Relaxed structures from a DFT study of a Si vacancy near the interface of SiO2 on Si(001) (model 3)

They can include metastable forms and reference structures, such as a clean host or a free molecule. Learned potentials proposed many of the starting structures, and made any amorphous part.

A periodic cell (H6O69Si132), relaxed in HSE06:
207
Lattice="10.8886 0 0 0 10.8886 0 0.5359 0.1607 30.0152" pbc="T T T"
O 2.813 8.145 0.201
O 8.377 2.638 0.297
Si 4.173 8.929 0.492
H 2.811 0.709 0.686
Si 4.338 4.052 0.69
Si 1.616 7.026 0.663
Si 9.164 9.09 0.746
Si 7.239 1.552 0.806
Si 9.583 3.624 0.83
Si 7.533 7.309 0.773
Si 1.459 0.561 1.261
Si 2.819 5.392 1.913
Si 8.414 5.421 1.974
Si 0.07 8.19 1.992
Si 5.612 2.693 2.094
Si 5.694 8.111 2.079
Si 8.32 10.835 2.1
Si 0.268 2.468 2.164
Si 1.421 9.782 3.095
Si 4.079 1.245 3.218
Si 6.949 4.154 3.346
Si 4.185 6.774 3.305
Si 1.524 4.051 3.38
Si 9.714 6.768 3.384
Si 9.648 1.308 3.502
Si 6.87 9.621 3.463
Si 2.843 8.337 4.498
Si 5.503 0.139 4.729
Si 2.952 2.712 4.683
Si 8.292 2.783 4.723
Si 0.187 5.444 4.736
Si 5.573 5.479 4.718
Si 8.296 8.168 4.694
Si 0.16 10.873 4.771
Si 1.549 6.915 5.971
Si 4.194 9.575 6.018
Si 1.527 1.403 6.056
Si 6.939 1.417 6.078
Si 4.223 4.116 6.073
Si 9.688 4.099 6.083
Si 6.935 6.838 6.075
Si 9.661 9.52 6.081
Si 8.313 0.044 7.415
Si 0.156 2.736 7.432
Si 5.593 2.776 7.434
Si 2.882 5.537 7.384
Si 8.311 5.462 7.415
Si 0.156 8.173 7.403
Si 5.556 8.218 7.399
Si 2.85 10.914 7.413
Si 1.521 4.138 8.743
Si 4.217 1.404 8.75
Si 9.672 1.387 8.804
Si 6.961 4.117 8.798
Si 9.687 6.814 8.76
Si 4.231 6.859 8.798
Si 1.49 9.552 8.773
Si 6.924 9.583 8.761
Si 5.561 0.072 10.12
Si 2.885 2.775 10.114
Si 5.607 5.486 10.143
Si 11.042 5.455 10.121
Si 8.3 8.186 10.075
Si 11.034 10.903 10.148
Si 8.307 2.754 10.169
Si 2.852 8.217 10.152
Si 1.535 1.393 11.47
Si 6.889 1.422 11.519
Si 4.255 4.118 11.501
Si 9.693 4.118 11.511
Si 1.512 6.8 11.49
Si 6.976 6.848 11.493
Si 9.635 9.522 11.457
Si 4.205 9.62 11.491
Si 11.075 2.737 12.82
Si 10.97 8.118 12.8
Si 5.592 8.249 12.779
Si 8.228 10.864 12.778
Si 2.865 0.074 12.908
Si 2.922 5.478 12.86
Si 8.334 5.484 12.879
Si 5.569 2.801 12.953
Si 9.618 1.34 14.027
Si 1.447 9.472 14.093
Si 1.576 4.079 14.191
Si 4.295 6.919 14.172
Si 6.896 9.546 14.223
Si 6.979 4.191 14.302
Si 9.669 6.819 14.296
Si 4.209 1.437 14.354
Si 10.888 10.774 15.353
Si 8.39 2.702 15.478
Si 11.114 5.415 15.543
Si 2.832 8.206 15.487
Si 5.773 5.783 15.623
Si 8.254 8.205 15.616
Si 5.592 10.925 15.642
Si 3.042 2.995 15.734
O 1.05 0.885 16.115
Si 10.115 3.675 16.732
Si 4.222 4.651 16.834
Si 1.798 6.588 16.846
Si 7.279 1.182 16.877
Si 4.024 9.652 16.869
Si 9.398 9.775 16.86
Si 0.813 2.033 17.229
O 2.328 2.629 17.219
Si 6.914 7.148 17.245
O 3.021 5.638 17.384
O 8.355 10.937 17.387
H 3.113 10.587 17.583
O 5.025 4.04 18.113
H 9.693 4.076 18.085
O 6.764 2.036 18.171
O 1.069 7.228 18.152
O 9.995 9.015 18.186
Si 5.389 8.559 18.382
O 11.182 1.276 18.562
Si 6.317 3.43 18.852
O 7.559 4.48 18.896
O 9.563 6.47 18.937
Si 10.624 7.705 18.912
Si 7.994 6.041 19.126
O 6.003 9.834 19.242
O 4.79 7.541 19.535
Si 10.923 1.265 20.151
O 5.849 3.13 20.353
O 11.066 8.156 20.401
O 9.343 1.207 20.553
O 0.681 2.624 20.7
O 7.748 6.316 20.726
Si 5.671 10.414 20.722
O 0.703 10.793 20.744
O 4.682 0.798 20.753
O 3.275 2.971 21.012
Si 4.598 7.681 21.142
Si 4.737 2.349 21.214
O 1.615 4.97 21.449
Si 10.94 9.443 21.366
O 7.052 10.91 21.377
O 3.081 7.258 21.501
O 4.944 9.216 21.545
Si 8.611 0.247 21.644
Si 1.808 3.349 21.585
O 9.358 9.703 21.607
O 5.567 6.712 21.989
Si 7.052 6.116 22.179
Si 2.369 6.081 22.348
O 7.001 4.559 22.647
O 5.242 2.525 22.745
O 0.766 9.157 22.777
O 8.776 0.888 23.112
O 1.566 2.799 23.078
O 3.509 5.249 23.138
O 7.773 6.943 23.377
O 1.397 6.723 23.46
Si 6.23 3.486 23.593
H 2.023 3.194 23.824
Si 0.689 8.079 23.971
O 10.063 7.719 24.326
O 7.235 2.54 24.429
Si 8.086 1.169 24.535
O 5.362 4.319 24.68
Si 3.94 5.068 24.67
Si 8.61 7.208 24.736
O 7.14 10.788 24.942
O 2.774 4.129 25.302
O 1.386 8.68 25.282
O 4.047 6.505 25.383
O 9.267 1.374 25.622
O 8.723 5.819 25.578
O 7.965 8.374 25.676
O 5.445 8.753 25.76
Si 6.864 9.533 25.934
H 2.906 10.596 25.904
O 0.702 2.694 26.107
Si 4.532 7.601 26.46
Si 2.18 9.449 26.458
Si 1.978 3.555 26.584
Si 10.146 2.209 26.685
O 9.337 3.582 27.022
Si 8.928 5.154 27.041
O 3.248 8.37 27.078
O 2.986 2.589 27.391
O 6.861 10.19 27.431
O 5.194 4.077 27.489
O 1.564 4.826 27.481
O 5.348 6.776 27.605
O 1.16 9.978 27.596
O 7.528 5.284 27.831
O 10.104 5.993 27.807
O 10.449 1.209 27.933
O 5.223 1.406 27.887
Si 4.41 2.791 28.113
Si 5.956 5.363 28.143
Si 6.13 0.232 28.526
Si 0.561 5.48 28.56
Si 11.12 10.789 28.645
O 9.978 9.775 29.21
O 1.378 6.649 29.326
H 7.65 7.27 29.382
O 5.124 10.111 29.362
O 7.197 0.92 29.497
O 10.988 4.326 29.579
O 4.154 3.142 29.669
O 5.719 5.271 29.745
O 1.079 0.332 29.947

A periodic cell (H6O69Si132, charge -1, net moment 1 μB), relaxed in HSE06:
207
Lattice="10.8886 0 0 0 10.8886 0 0.5359 0.1607 30.0152" pbc="T T T"
O 2.84 8.061 0.125
O 8.365 2.629 0.319
Si 1.65 7.031 0.638
H 2.836 0.841 0.737
Si 4.341 4.05 0.702
Si 3.931 9.181 0.667
Si 7.231 1.533 0.822
Si 9.572 3.62 0.843
Si 7.542 7.313 0.782
Si 9.185 9.083 0.77
Si 1.489 0.596 1.281
Si 2.824 5.399 1.918
Si 8.429 5.431 1.969
Si 0.111 8.197 1.991
Si 5.66 8.154 1.965
Si 5.609 2.688 2.109
Si 8.315 10.822 2.12
Si 0.257 2.474 2.173
Si 1.465 9.807 3.083
Si 4.06 1.254 3.237
Si 6.957 4.165 3.342
Si 4.225 6.801 3.269
Si 1.526 4.059 3.38
Si 9.73 6.785 3.38
Si 6.839 9.579 3.435
Si 9.64 1.309 3.508
Si 2.869 8.346 4.478
Si 5.512 0.131 4.714
Si 2.951 2.731 4.694
Si 8.291 2.792 4.724
Si 0.194 5.457 4.735
Si 5.572 5.497 4.704
Si 8.296 8.18 4.682
Si 0.168 10.876 4.761
Si 1.563 6.932 5.957
Si 4.202 9.581 6.014
Si 1.527 1.408 6.054
Si 6.937 1.419 6.069
Si 4.231 4.135 6.07
Si 9.694 4.107 6.078
Si 6.944 6.843 6.066
Si 9.665 9.526 6.071
Si 8.319 0.05 7.407
Si 0.16 2.743 7.43
Si 5.595 2.782 7.426
Si 8.315 5.468 7.411
Si 2.888 5.553 7.378
Si 0.162 8.181 7.392
Si 5.565 8.223 7.393
Si 2.855 10.918 7.407
Si 4.22 1.411 8.745
Si 1.526 4.149 8.736
Si 9.674 1.393 8.8
Si 6.964 4.122 8.792
Si 9.694 6.822 8.752
Si 4.236 6.869 8.795
Si 1.494 9.558 8.768
Si 6.93 9.591 8.756
Si 5.565 0.078 10.115
Si 2.888 2.782 10.108
Si 5.61 5.491 10.137
Si 11.046 5.462 10.116
Si 2.855 8.225 10.149
Si 8.305 8.192 10.07
Si 11.037 10.909 10.143
Si 8.309 2.759 10.166
Si 1.539 1.399 11.464
Si 6.893 1.426 11.517
Si 4.259 4.123 11.497
Si 9.697 4.124 11.506
Si 1.516 6.806 11.487
Si 6.981 6.853 11.487
Si 9.64 9.527 11.453
Si 4.208 9.627 11.487
Si 11.078 2.741 12.815
Si 10.973 8.124 12.798
Si 5.594 8.254 12.774
Si 8.232 10.868 12.777
Si 2.867 0.08 12.904
Si 5.571 2.805 12.95
Si 2.925 5.482 12.857
Si 8.336 5.489 12.875
Si 9.624 1.343 14.025
Si 1.45 9.478 14.091
Si 1.578 4.082 14.187
Si 4.299 6.923 14.169
Si 6.898 9.549 14.22
Si 6.982 4.195 14.298
Si 9.671 6.823 14.293
Si 4.211 1.441 14.352
Si 10.889 10.776 15.354
Si 8.392 2.704 15.475
Si 11.116 5.417 15.539
Si 2.834 8.209 15.484
Si 5.774 5.784 15.621
Si 8.252 8.205 15.615
Si 5.594 10.927 15.64
Si 3.042 2.996 15.732
O 1.048 0.876 16.134
Si 10.116 3.677 16.73
Si 4.223 4.652 16.83
Si 1.801 6.589 16.841
Si 7.281 1.184 16.874
Si 4.028 9.652 16.867
Si 9.397 9.774 16.855
Si 0.813 2.036 17.235
O 2.328 2.632 17.221
Si 6.913 7.148 17.247
O 3.023 5.64 17.383
O 8.358 10.938 17.387
H 3.118 10.587 17.585
O 5.026 4.041 18.111
H 9.694 4.08 18.083
O 1.069 7.227 18.149
O 6.766 2.037 18.169
O 9.997 9.015 18.184
Si 5.388 8.558 18.382
O 11.183 1.294 18.578
Si 6.317 3.43 18.85
O 7.56 4.48 18.897
O 9.563 6.47 18.937
Si 10.625 7.704 18.908
Si 7.993 6.041 19.129
O 6.005 9.83 19.245
O 4.784 7.542 19.535
Si 10.925 1.266 20.166
O 5.849 3.128 20.351
O 11.07 8.153 20.396
O 9.344 1.208 20.568
O 0.686 2.618 20.728
O 7.753 6.312 20.73
Si 5.673 10.41 20.725
O 0.702 10.788 20.745
O 4.685 0.796 20.753
O 3.279 2.968 21.02
Si 4.596 7.677 21.143
Si 4.742 2.347 21.218
Si 10.94 9.437 21.366
O 7.054 10.904 21.379
O 1.619 4.965 21.468
O 3.082 7.251 21.506
O 4.941 9.213 21.545
Si 1.817 3.346 21.607
O 9.356 9.695 21.597
Si 8.612 0.239 21.655
O 5.57 6.708 21.982
Si 7.055 6.113 22.186
Si 2.375 6.079 22.366
O 7.003 4.555 22.648
O 5.255 2.516 22.745
O 0.763 9.15 22.775
O 8.779 0.866 23.125
O 1.587 2.794 23.099
O 3.517 5.247 23.15
O 7.77 6.943 23.38
O 1.4 6.726 23.47
Si 6.24 3.478 23.6
H 2.027 3.198 23.852
Si 0.684 8.08 23.981
O 10.056 7.714 24.318
O 7.251 2.531 24.424
Si 8.094 1.155 24.553
O 5.367 4.306 24.681
Si 3.947 5.063 24.687
Si 8.605 7.207 24.748
O 7.143 10.781 24.958
O 2.776 4.125 25.308
O 1.373 8.695 25.283
O 4.062 6.502 25.383
O 9.285 1.362 25.624
O 8.719 5.811 25.573
O 7.966 8.374 25.683
O 5.448 8.751 25.772
H 2.923 10.582 25.899
Si 6.862 9.533 25.968
O 0.713 2.685 26.108
Si 4.539 7.596 26.478
Si 2.185 9.447 26.465
Si 1.988 3.543 26.599
Si 10.158 2.2 26.695
O 9.338 3.57 27.006
Si 8.929 5.143 27.04
O 3.236 8.348 27.065
O 3.001 2.576 27.391
O 5.192 4.078 27.488
O 1.568 4.81 27.493
O 6.863 10.189 27.452
O 5.362 6.762 27.599
O 1.169 9.99 27.593
O 7.532 5.267 27.825
O 10.112 5.978 27.788
O 10.464 1.211 27.945
O 5.248 1.411 27.884
Si 4.426 2.781 28.12
Si 5.961 5.356 28.154
Si 6.097 0.203 28.569
Si 0.554 5.461 28.57
Si 11.151 10.799 28.668
O 10.016 9.79 29.24
O 1.353 6.626 29.34
H 7.732 7.255 29.373
O 5.087 10.115 29.368
O 7.187 0.91 29.515
O 10.96 4.295 29.563
O 4.16 3.144 29.671
O 5.74 5.252 29.752
O 1.146 0.354 29.938

A periodic cell (H12O138Si265, charge +2), relaxed in HSE06:
415
Lattice="10.8886 10.8886 0 -10.8886 10.8886 0 0.5359 0.1607 30.0152" pbc="T T T"
O 2.81 8.112 0.165
O -8.064 8.183 0.17
O -2.589 2.691 0.253
O -2.494 13.531 0.268
Si 4.218 8.812 0.384
Si 1.599 7.012 0.635
Si -6.954 9.316 0.633
Si -6.482 14.982 0.632
Si 4.292 14.993 0.644
Si 1.67 17.985 0.613
Si -3.438 7.402 0.736
Si -1.728 9.125 0.749
Si -9.603 12.153 0.71
Si -1.703 19.974 0.743
Si -1.461 3.755 0.827
Si -3.614 12.426 0.77
Si 7.259 12.421 0.769
Si -1.315 14.534 0.814
Si -3.32 18.177 0.78
H 2.868 11.818 1.096
Si 1.429 11.505 1.341
Si 2.809 5.366 1.863
Si -2.57 5.531 1.928
Si -5.302 8.216 1.943
Si 2.817 16.33 1.901
Si 5.689 8.051 2.04
Si 0.048 8.177 1.978
Si -8.06 10.917 1.977
Si -5.195 13.646 2.043
Si 5.677 13.677 2.006
Si -2.459 16.302 1.988
Si 0.114 19.092 1.985
Si -2.584 10.84 2.128
Si 8.334 10.834 2.082
Si 0.046 2.605 2.167
Si 0.189 13.367 2.189
Si 1.336 9.758 3.135
Si 1.472 4.067 3.336
Si 4.164 6.744 3.284
Si -6.657 6.785 3.278
Si -6.656 12.274 3.32
Si 1.485 14.974 3.324
Si -3.898 4.196 3.389
Si -1.205 6.772 3.386
Si -9.423 9.571 3.357
Si -4.052 9.564 3.419
Si 6.879 9.583 3.395
Si -3.917 15.058 3.388
Si -1.148 17.665 3.379
Si -1.286 12.199 3.541
Si 9.642 12.15 3.52
Si 4.494 12.558 3.644
Si 2.815 8.309 4.493
Si -2.587 2.754 4.735
Si 0.161 5.443 4.729
Si -5.328 5.482 4.723
Si -8.031 8.162 4.653
Si -2.621 8.165 4.696
Si -8.03 13.619 4.693
Si -5.342 16.361 4.724
Si -2.602 19.034 4.689
Si -5.362 10.934 4.766
Si 0.095 10.855 4.806
Si 5.568 10.886 4.814
Si -2.627 13.656 4.774
Si 2.8 13.659 4.762
Si 0.164 16.31 4.758
Si 0.15 21.733 4.822
Si 1.516 6.901 5.977
Si -1.203 4.089 6.095
Si -3.96 6.827 6.093
Si -6.714 9.528 6.069
Si -1.276 9.495 6.114
Si 4.138 9.524 6.058
Si 1.469 12.239 6.111
Si -9.384 12.264 6.093
Si -3.987 12.287 6.111
Si 6.95 12.322 6.127
Si -6.69 14.988 6.071
Si -1.221 14.97 6.109
Si 4.245 15.009 6.11
Si -3.972 17.714 6.078
Si 1.526 17.701 6.067
Si -1.255 20.379 6.103
Si -2.592 5.442 7.428
Si 2.851 5.514 7.389
Si -5.335 8.192 7.44
Si 0.127 8.155 7.42
Si 5.543 8.19 7.424
Si -8.053 10.888 7.446
Si -2.616 10.907 7.45
Si -2.601 16.338 7.433
Si 0.129 19.026 7.435
Si 0.139 2.724 7.457
Si 2.828 10.891 7.454
Si 8.297 10.891 7.454
Si -5.336 13.645 7.455
Si 0.121 13.607 7.474
Si 5.565 13.635 7.476
Si 2.852 16.355 7.466
Si 1.503 4.121 8.767
Si -1.219 6.79 8.781
Si 4.206 6.829 8.808
Si 1.46 9.523 8.797
Si -3.984 9.557 8.806
Si 6.895 9.559 8.795
Si -1.251 12.249 8.831
Si -6.696 12.271 8.78
Si 4.193 12.264 8.79
Si 9.654 12.261 8.824
Si -3.955 14.988 8.806
Si 1.497 14.969 8.808
Si 6.951 14.99 8.819
Si -1.229 17.678 8.79
Si 4.224 17.715 8.827
Si 1.466 20.413 8.792
Si 2.863 2.754 10.141
Si 0.135 5.435 10.146
Si -2.602 8.159 10.107
Si 8.278 8.161 10.107
Si 5.585 5.464 10.161
Si 2.832 8.19 10.17
Si -5.35 10.94 10.152
Si 0.12 10.88 10.173
Si 5.54 10.936 10.157
Si -2.611 13.626 10.189
Si 2.865 13.621 10.171
Si 8.287 13.62 10.194
Si 0.128 16.319 10.155
Si 5.594 16.347 10.176
Si 2.829 19.075 10.173
Si 0.124 21.766 10.168
Si 1.512 1.371 11.488
Si -1.214 4.096 11.533
Si 4.237 4.096 11.52
Si -3.926 6.822 11.521
Si 1.495 6.779 11.513
Si 6.952 6.822 11.515
Si -1.27 9.498 11.484
Si 9.617 9.501 11.48
Si -6.706 9.593 11.509
Si 4.179 9.591 11.514
Si 1.51 12.242 11.508
Si -4.02 12.293 11.542
Si 6.87 12.292 11.546
Si -1.223 14.981 11.536
Si 4.242 14.98 11.531
Si 1.494 17.663 11.515
Si 0.166 2.712 12.841
Si 0.066 8.096 12.826
Si -5.317 8.226 12.801
Si 5.57 8.225 12.803
Si -2.68 10.846 12.798
Si 8.209 10.843 12.8
Si 0.162 13.599 12.846
Si 0.065 18.985 12.824
Si -2.572 5.458 12.907
Si 2.904 5.454 12.881
Si -8.046 10.936 12.925
Si 2.843 10.929 12.94
Si -2.577 16.349 12.905
Si 2.903 16.34 12.888
Si -5.337 13.673 12.976
Si 5.553 13.667 12.987
Si 9.599 12.205 14.046
Si 1.429 9.444 14.122
Si -1.292 12.204 14.052
Si 1.434 20.336 14.114
Si 1.557 4.055 14.208
Si 4.275 6.893 14.191
Si -4.011 9.529 14.239
Si 6.878 9.525 14.239
Si 1.557 14.938 14.214
Si 4.277 17.783 14.192
Si -1.234 6.796 14.316
Si -3.929 15.057 14.327
Si 6.964 15.056 14.33
Si -1.236 17.685 14.313
Si -6.698 12.304 14.363
Si 4.188 12.3 14.376
Si -0.013 10.758 15.38
Si 10.88 10.76 15.372
Si 2.816 8.179 15.509
Si -2.513 13.569 15.504
Si 8.379 13.565 15.502
Si 2.823 19.076 15.511
Si 0.211 5.392 15.565
Si -5.131 5.766 15.644
Si 5.761 5.77 15.645
Si -2.645 8.193 15.629
Si 8.245 8.192 15.631
Si 0.211 16.281 15.562
Si 3.035 2.977 15.743
Si -5.312 10.909 15.659
Si 5.575 10.9 15.662
Si 3.024 13.858 15.761
O 1.054 0.894 16.082
O 1.042 11.778 16.105
Si -0.783 3.651 16.754
Si -0.788 14.545 16.756
Si 4.21 4.635 16.854
Si 1.783 6.566 16.867
Si -6.876 9.641 16.889
Si 4.005 9.63 16.883
Si -1.503 9.76 16.886
Si 9.392 9.761 16.882
Si 7.262 12.047 16.895
Si -3.629 12.053 16.9
Si 4.207 15.52 16.857
Si 1.784 17.457 16.861
Si 0.816 2.017 17.227
O 2.329 2.613 17.23
Si 0.799 12.902 17.247
O 2.314 13.498 17.247
Si -3.985 7.137 17.252
Si 6.907 7.135 17.257
O 3.003 5.613 17.4
O -2.552 10.918 17.402
O 8.342 10.917 17.401
O 3.003 16.504 17.397
H -7.795 10.579 17.588
H 3.09 10.568 17.587
H -1.201 4.046 18.109
O -5.882 14.904 18.126
H -1.212 14.948 18.107
O 5.008 14.908 18.132
O 1.058 7.219 18.166
O -0.91 8.996 18.207
O -4.143 12.905 18.19
O 6.745 12.905 18.179
O 1.055 18.102 18.161
O -0.907 19.884 18.203
Si 5.374 8.539 18.389
Si -5.501 8.554 18.397
O 0.305 1.235 18.544
O 0.269 12.125 18.562
O -3.34 4.463 18.887
O -1.333 6.446 18.932
Si -0.278 7.685 18.93
Si -4.589 14.302 18.871
Si 6.306 14.301 18.865
O -3.346 15.352 18.897
O -1.337 17.336 18.939
Si -0.278 18.572 18.926
Si -2.903 6.022 19.12
Si -2.905 16.909 19.134
O 5.975 9.826 19.233
O -4.874 9.819 19.258
O -6.108 7.531 19.535
O 4.79 7.516 19.54
Si 0.039 1.239 20.133
Si 0.029 12.125 20.158
O 0.159 8.13 20.42
O -5.053 14.013 20.372
O 5.853 14 20.368
O 0.164 19.02 20.413
O 9.34 12.068 20.5
O -1.547 12.074 20.575
O 0.682 2.599 20.682
O -3.157 6.311 20.711
Si -5.207 10.396 20.742
Si 5.655 10.4 20.719
O -10.183 10.771 20.732
O 0.703 10.767 20.746
O 0.686 13.489 20.681
O -3.152 17.188 20.73
O -6.197 11.669 20.762
O 4.671 11.675 20.766
O 3.273 13.853 21.01
Si -6.303 7.668 21.143
Si 4.591 7.663 21.147
O -7.62 13.826 21.054
Si -6.152 13.214 21.238
Si 4.73 13.227 21.224
O 1.611 4.948 21.44
Si 0.053 9.424 21.383
O -3.83 10.886 21.41
O 7.048 10.885 21.351
O 1.605 15.844 21.427
Si 0.051 20.319 21.365
O 3.073 7.239 21.496
O 4.934 9.2 21.543
O 3.065 18.139 21.49
Si 1.792 3.326 21.589
O -5.946 9.198 21.552
O -1.523 9.69 21.646
O 9.359 9.698 21.611
Si 8.605 11.127 21.604
Si 1.801 14.225 21.572
Si -2.272 11.121 21.678
O -5.34 6.688 21.982
O 5.561 6.7 22
Si -3.849 6.106 22.165
Si -3.845 16.988 22.184
Si 2.365 6.059 22.339
Si 2.355 16.956 22.327
O -3.886 4.551 22.633
O -3.891 15.434 22.656
O 0.786 9.136 22.785
O -5.626 13.377 22.763
O 5.231 13.41 22.756
O 0.777 20.04 22.77
O 8.76 11.816 23.05
O 1.513 2.798 23.086
O 3.511 5.231 23.128
O -2.097 11.774 23.142
O 1.553 13.683 23.069
O 3.499 16.128 23.119
O -3.126 6.946 23.35
O 1.38 17.589 23.441
O -3.118 17.817 23.378
O 1.401 6.695 23.463
Si -4.65 14.355 23.605
Si 6.226 14.38 23.587
H 1.973 3.201 23.826
H 2.02 14.081 23.807
Si 0.69 8.05 23.969
Si 0.693 18.953 23.952
O -0.827 7.691 24.307
O -0.825 18.613 24.31
O 7.23 13.436 24.43
Si 8.102 12.079 24.484
O -3.632 13.433 24.455
Si -2.784 12.06 24.566
Si 3.946 15.978 24.648
Si 3.945 5.069 24.658
Si -2.287 7.198 24.707
O -5.537 15.183 24.681
O 5.368 15.229 24.67
Si -2.268 18.089 24.723
O 7.185 10.795 24.919
O -3.73 10.792 24.968
O 2.755 4.176 25.315
O 1.372 8.64 25.297
O 2.79 15.041 25.303
O 4.05 17.421 25.347
O 1.399 19.543 25.263
O 4.083 6.512 25.361
O -2.193 5.799 25.54
O 9.319 12.292 25.525
O -2.139 16.703 25.572
O -2.919 8.356 25.659
O 7.976 8.363 25.672
O 5.461 8.786 25.7
O -1.607 12.264 25.669
O -5.437 8.773 25.77
H 2.896 10.59 25.821
Si -4.004 9.524 25.942
Si 6.889 9.539 25.894
H -8.006 10.598 25.915
O 0.716 13.613 26.09
O 0.76 2.655 26.163
Si -6.352 7.611 26.445
Si 4.564 7.63 26.411
Si -8.716 9.429 26.443
Si 2.196 9.448 26.419
Si -0.732 2.204 26.634
Si 2.029 3.545 26.606
Si 1.999 14.456 26.573
Si -0.71 13.115 26.701
O -1.532 3.577 26.982
Si -1.956 5.145 26.995
O 3.287 8.394 27.048
Si -1.917 16.06 27.037
O -7.644 8.362 27.07
O -1.522 14.484 27.055
O 6.872 10.184 27.404
O -7.777 13.5 27.356
O 2.999 13.471 27.375
O -5.61 15.037 27.437
O -3.964 10.146 27.451
O 5.224 14.948 27.485
O 1.607 15.705 27.512
O 1.596 4.766 27.564
O -5.527 6.755 27.563
O 5.403 6.844 27.575
O 1.214 9.995 27.586
O 1.113 20.829 27.564
O -0.761 5.989 27.732
O -3.333 5.27 27.831
O -5.508 12.329 27.756
O -0.735 16.9 27.792
O 10.348 12.048 27.871
O 5.222 12.282 27.89
O -3.298 16.233 27.857
O -0.337 12.15 27.97
Si -6.324 13.695 28.019
Si 4.419 13.675 28.093
Si -4.877 16.322 28.111
Si 5.977 16.252 28.112
Si 0.544 5.482 28.546
Si -4.732 11.107 28.497
Si 6.133 11.102 28.492
Si 11.032 10.747 28.565
Si 0.598 16.39 28.559
Si 0.346 10.835 28.653
O 9.928 9.716 29.185
O 1.347 6.67 29.307
H -3.212 7.298 29.329
O -0.807 9.867 29.267
O 5.13 10.087 29.34
O -5.79 10.2 29.325
O 1.4 17.571 29.318
H -3.183 18.154 29.382
O -3.664 11.802 29.487
O 7.181 11.777 29.502
O 0.023 4.397 29.614
O -6.48 13.993 29.607
O 0.124 15.261 29.61
H 2.362 2.357 29.736
O 5.736 5.366 29.719
O 4.158 14.028 29.66
O 5.728 16.162 29.723
O -9.952 11.215 29.894
O 1.312 11.228 29.913
